Relaxed crystal structures

Cs2SbF5 (Cm), relaxed in r2SCAN:
{"group": "Cm", "cell": {"a": 10.761, "b": 6.532, "c": 4.857, "beta": 91.56}, "sites": [["Cs", "2a", 0.333, 0, 0.6975], ["Cs", "2a", 0.6549, 0, 0.3151], ["Sb", "2a", 0.9863, 0, 0.961], ["F", "2a", 0.1215, 0, 0.2377], ["F", "4b", 0.9149, 0.2222, 0.2234], ["F", "4b", 0.0991, 0.2356, 0.8138]]}

Cs2SbF5 (I4mm), relaxed in r2SCAN:
{"group": "I4mm", "cell": {"a": 6.739, "c": 8.427}, "sites": [["Cs", "4b", 0, 0.5, 0.28], ["Sb", "2a", 0, 0, 0.0039], ["F", "2a", 0, 0, 0.2347], ["F", "8c", 0.2149, 0.2149, 0.0452]]}

Cs2AsF5 (I4mm), relaxed in PBE0:
{"group": "I4mm", "cell": {"a": 6.713, "c": 8.407}, "sites": [["Cs", "4b", 0, 0.5, 0.28], ["As", "2a", 0, 0, 0.0128], ["F", "2a", 0, 0, 0.223], ["F", "8c", 0.2047, 0.2047, 0.0384]]}

Cs2AsF5 (Cmcm), relaxed in r2SCAN:
{"group": "Cmcm", "cell": {"a": 6.405, "b": 14.325, "c": 7.097}, "sites": [["Cs", "4c", 0, 0.7624, 0.25], ["Cs", "4c", 0, 0.449, 0.25], ["As", "4c", 0, 0.0976, 0.25], ["F", "4c", 0, 0.2227, 0.25], ["F", "16h", 0.2187, 0.1146, 0.0578]]}

Cs2AsF5 (Cm), relaxed in r2SCAN:
{"group": "Cm", "cell": {"a": 10.621, "b": 6.32, "c": 4.887, "beta": 90.06}, "sites": [["Cs", "2a", 0.333, 0, 0.6975], ["Cs", "2a", 0.6506, 0, 0.2993], ["As", "2a", 0.9865, 0, 0.9682], ["F", "2a", 0.1091, 0, 0.2148], ["F", "4b", 0.9101, 0.2182, 0.2024], ["F", "4b", 0.0895, 0.2279, 0.8037]]}
